Relaxed structures from a DFT study of one Cu atom on free-standing monolayer h-BN with a four-atom hole (one N and its three neighbours)

They can include metastable forms and reference structures, such as a clean host or a free molecule. Learned potentials proposed many of the starting structures, and made any amorphous part.

A slab (B33CuN35, net moment 1 μB), relaxed in r2SCAN+rVV10:
69
Lattice="14.9964 0 0 -7.4982 12.9873 0 0 0 14" pbc="T T F"
N -6.127 10.69 6.63
N 1.22 2.259 6.774
B -4.937 11.474 6.868
N 4.918 12.984 6.903
B 2.479 2.854 7.023
N 10.016 8.603 7.014
B -3.723 9.319 7.011
B 8.755 9.313 6.967
N -3.703 10.748 6.962
N -5.125 12.864 7.035
B 3.609 0.644 7.13
B 8.71 0.704 7.136
B 11.219 0.738 7.082
N 3.694 2.104 7.147
B -0.032 2.803 7.085
N 2.49 4.314 7.115
B 9.996 7.169 7.125
N -2.479 8.608 7.103
B -1.234 9.346 7.123
N -1.236 10.789 7.109
N 1.266 10.809 7.147
N 3.789 10.841 7.146
B -2.492 11.505 7.068
B 0.004 11.52 7.131
B 2.516 11.54 7.127
B 5.075 11.582 7.135
N -2.568 12.943 7.125
N -0.036 12.962 7.137
N 2.475 12.98 7.099
B 6.187 0.684 7.152
N 6.202 2.128 7.193
N 8.705 2.144 7.175
N 11.199 2.162 7.182
B 4.945 2.838 7.187
B 7.451 2.857 7.2
B 9.951 2.871 7.199
B 12.452 2.852 7.25
N -0.019 4.288 7.172
N 4.971 4.295 7.197
N 7.467 4.303 7.223
N 9.967 4.309 7.228
B -1.261 5.012 7.217
B 1.24 5.018 7.156
B 3.738 5.037 7.176
B 6.22 5.025 7.221
B 8.718 5.025 7.215
B 11.226 5.018 7.229
N -1.243 6.456 7.195
N 1.254 6.47 7.19
N 3.757 6.491 7.208
N 6.24 6.477 7.236
N 8.735 6.468 7.182
N 11.246 6.456 7.177
B -2.492 7.17 7.16
B 0.007 7.187 7.183
B 2.507 7.205 7.195
B 5.009 7.226 7.23
B 7.489 7.195 7.203
N 0.017 8.632 7.163
N 7.509 8.644 7.171
N 2.524 8.656 7.186
N 5.035 8.685 7.239
B 1.267 9.364 7.165
B 3.78 9.391 7.192
B 6.3 9.434 7.239
Cu 7.828 12.061 7.159
N 12.477 4.302 7.257
N 6.325 10.889 7.295
N 13.702 2.192 7.37

A slab (B33CuN35, net moment 1 μB), relaxed in r2SCAN+rVV10:
69
Lattice="14.9964 0 0 -7.4982 12.9873 0 0 0 14" pbc="T T F"
N -1.211 2.292 6.458
N 2.584 0.042 6.711
B 12.516 2.888 6.683
N -2.492 4.349 6.748
N 11.301 2.138 6.807
B 0.031 2.843 6.818
N 10.02 4.332 6.836
B -1.244 5.056 6.838
B 11.253 5.074 6.801
N -3.763 6.528 6.833
N 5.021 0.031 6.886
N 7.531 0.012 6.943
B 6.284 0.742 6.928
B 8.806 0.721 6.945
B 11.387 0.679 6.928
B 3.777 0.78 6.892
N 8.793 2.166 6.917
B 10.049 2.874 6.855
N 0.016 4.325 6.899
B 8.772 5.062 6.907
N -1.259 6.507 6.888
N 8.75 6.514 6.918
B -2.514 7.243 6.86
B 9.98 7.263 6.873
N -2.53 8.694 6.874
N 9.953 8.722 6.874
B -3.788 9.43 6.86
B -1.273 9.402 6.922
B 8.687 9.469 6.932
N -1.272 10.846 6.915
N -3.796 10.881 6.861
N 8.657 10.919 6.856
B -5.088 11.621 6.853
B -2.522 11.578 6.877
Cu 7.149 12.092 6.949
N 3.795 2.202 7.004
N 6.288 2.183 6.966
B 5.043 2.91 7.017
B 7.543 2.895 6.951
N 7.526 4.34 6.969
B 1.255 5.049 7.011
B 6.275 5.062 7.044
N 1.237 6.493 7.032
B -0.013 7.224 6.968
B 7.501 7.232 7.013
N -0.024 8.669 6.981
N 7.481 8.679 7.043
N 1.23 10.826 7.028
B -0.009 11.557 6.959
N 2.566 12.981 6.977
N 1.286 2.231 7.132
B 2.54 2.889 7.054
N 2.512 4.339 7.08
N 5.025 4.347 7.075
B 3.765 5.054 7.103
N 3.744 6.492 7.136
N 6.257 6.504 7.088
B 2.485 7.207 7.107
N 2.471 8.646 7.132
B 1.228 9.384 7.051
B 2.486 11.543 7.07
N 5.121 12.906 7.1
B 4.996 7.205 7.161
N 4.974 8.642 7.236
B 3.715 9.359 7.211
B 6.236 9.353 7.246
N 3.695 10.788 7.207
B 4.929 11.519 7.286
N 6.119 10.74 7.542

A slab (B33CuN35, net moment 1 μB), relaxed in r2SCAN+rVV10:
69
Lattice="14.9964 0 0 -7.4982 12.9873 0 0 0 14" pbc="T T F"
N -6.089 10.723 6.609
B 8.782 9.348 6.95
N -3.66 10.763 6.948
B -4.893 11.488 6.861
N -4.956 8.63 6.975
B -3.688 9.334 6.98
N -3.738 6.474 7.111
N 8.734 6.514 7.146
B -2.471 7.176 7.119
B 10.009 7.195 7.074
N -2.447 8.618 7.074
B -1.201 9.361 7.132
N -1.198 10.807 7.136
B -2.454 11.522 7.088
N -5.089 12.873 7.063
N 7.485 0.005 7.2
N 10.004 0.047 7.218
N 12.553 0.261 7.239
B 3.636 0.654 7.21
B 6.206 0.71 7.207
B 8.726 0.746 7.207
B 11.234 0.818 7.207
N 13.55 1.994 7.225
N 6.197 2.158 7.244
N 8.684 2.186 7.2
N 11.139 2.226 7.175
B 12.408 2.849 7.189
B 7.435 2.897 7.226
B 9.91 2.928 7.179
N 7.454 4.346 7.23
N 12.47 4.298 7.178
N 9.949 4.359 7.165
B -1.264 4.992 7.206
B 11.225 5.034 7.151
B 8.705 5.073 7.182
N -1.228 6.448 7.182
B 0.022 7.192 7.214
B 7.493 7.247 7.204
N 0.049 8.646 7.195
N 7.526 8.699 7.174
B 1.298 9.398 7.231
N 1.309 10.847 7.225
B 0.039 11.549 7.189
B 2.561 11.601 7.239
Cu 7.923 12.105 7.22
N -2.541 12.96 7.174
N 3.696 2.114 7.299
B -0.116 2.669 7.278
B 2.46 2.838 7.335
B 4.94 2.863 7.285
N -0.055 4.212 7.256
N 2.475 4.305 7.332
N 4.963 4.324 7.306
B 1.213 4.986 7.289
B 3.726 5.056 7.322
B 6.21 5.067 7.272
N 1.258 6.463 7.269
N 3.762 6.521 7.315
N 6.241 6.525 7.276
B 2.515 7.233 7.289
B 5.014 7.277 7.301
N 2.56 8.704 7.272
N 5.062 8.751 7.303
B 3.823 9.479 7.283
B 6.328 9.508 7.267
N 3.865 10.96 7.259
N 6.382 10.978 7.329
B 5.176 11.755 7.262
N 1.192 2.196 7.391

A slab (B33CuN35, net moment 1 μB), relaxed in r2SCAN+rVV10:
69
Lattice="14.9964 0 0 -7.4982 12.9873 0 0 0 14" pbc="T T F"
N -4.837 12.897 6.61
B 3.791 0.706 6.947
N -3.657 10.773 6.942
B -4.902 11.478 6.86
B -2.433 11.512 6.972
N -2.456 12.962 6.97
B 6.269 0.719 7.068
B 8.749 0.744 7.143
N 6.223 2.162 7.143
N -2.463 8.618 7.122
B -3.71 9.349 7.078
B -1.212 9.344 7.116
N -1.192 10.794 7.062
N -6.198 10.954 7.065
B 0.045 11.535 7.107
N 0.02 12.984 7.102
N 10.008 0.033 7.168
Cu 0.972 0.073 7.217
N 12.536 0.238 7.215
B 11.233 0.811 7.181
N 13.555 1.996 7.224
N 3.727 2.118 7.171
N 8.697 2.188 7.158
N 11.14 2.222 7.17
B 12.407 2.847 7.197
B 4.968 2.872 7.202
B 7.456 2.908 7.178
B 9.918 2.936 7.173
N -0.06 4.162 7.246
N 12.458 4.298 7.205
N 7.461 4.354 7.227
N 9.946 4.37 7.194
B -1.269 4.968 7.224
B 8.706 5.095 7.222
B 11.214 5.054 7.197
N -1.244 6.428 7.207
N 8.727 6.537 7.241
N 11.234 6.5 7.189
B -2.486 7.176 7.174
B 0.006 7.161 7.215
B 9.984 7.254 7.2
N 0.032 8.618 7.178
N -4.999 8.705 7.168
B 1.278 9.368 7.199
B 8.747 9.507 7.209
N 1.297 10.822 7.167
N 3.818 10.921 7.245
B 2.54 11.58 7.194
N 1.182 1.971 7.324
B -0.091 2.631 7.251
B 2.427 2.752 7.263
N 2.45 4.226 7.297
N 4.967 4.316 7.275
B 1.2 4.936 7.272
B 3.702 5.003 7.296
B 6.214 5.071 7.271
N 1.238 6.416 7.259
N 3.73 6.465 7.309
N 6.234 6.522 7.305
B 2.49 7.189 7.278
B 4.98 7.227 7.318
B 7.488 7.273 7.284
N 2.527 8.662 7.257
N 5.005 8.686 7.327
N 7.514 8.724 7.299
B 3.784 9.437 7.279
B 6.268 9.431 7.334
B 5.123 11.742 7.271
N 6.189 10.849 7.39

A slab (B33CuN35, net moment 1 μB), relaxed in r2SCAN+rVV10:
69
Lattice="14.9964 0 0 -7.4982 12.9873 0 0 0 14" pbc="T T F"
N -1.21 2.274 6.481
B 12.516 2.874 6.683
N -2.493 4.336 6.738
N 11.3 2.124 6.794
B 0.03 2.831 6.835
B 10.049 2.861 6.83
N 10.02 4.319 6.799
B -1.245 5.044 6.829
B 11.252 5.061 6.776
N -3.763 6.515 6.805
B -2.515 7.23 6.847
B 9.98 7.251 6.826
N 9.952 8.709 6.831
N 8.652 10.907 6.795
B 8.806 0.709 6.939
B 11.386 0.665 6.917
N 6.288 2.171 6.946
N 8.792 2.153 6.894
B 7.543 2.882 6.915
N 0.015 4.315 6.894
N 7.525 4.329 6.908
B 8.771 5.05 6.851
N -1.26 6.494 6.876
N 8.749 6.502 6.852
B 7.5 7.22 6.941
N -2.531 8.681 6.876
B -3.789 9.416 6.863
B -1.274 9.389 6.931
B 8.685 9.456 6.865
N -1.272 10.833 6.94
N -3.796 10.866 6.902
B -5.092 11.6 6.91
B -2.523 11.565 6.931
Cu 7.143 12.077 6.918
N 2.593 0.014 7.018
N 5.021 0.017 6.957
N 7.531 0 6.957
B 6.284 0.729 6.952
B 3.779 0.77 6.98
N 3.796 2.195 6.979
B 2.544 2.883 7.035
B 5.045 2.901 6.972
N 2.513 4.332 7.038
N 5.026 4.338 7.005
B 1.255 5.04 6.986
B 3.766 5.045 7.043
B 6.275 5.051 6.974
N 1.236 6.482 7.005
N 6.256 6.493 7.014
B -0.014 7.213 6.955
N -0.025 8.657 6.978
N 7.478 8.668 6.971
B 1.227 9.372 7.043
N 1.23 10.814 7.031
B -0.01 11.545 6.975
N 2.565 12.968 6.971
N 1.289 2.234 7.141
N 3.744 6.482 7.077
B 2.485 7.196 7.068
B 4.996 7.194 7.096
N 2.471 8.634 7.105
B 2.486 11.531 7.066
N 5.121 12.89 7.085
N 4.974 8.63 7.186
B 3.715 9.346 7.182
B 6.235 9.341 7.196
N 3.695 10.775 7.196
B 4.93 11.503 7.273
N 6.122 10.722 7.519
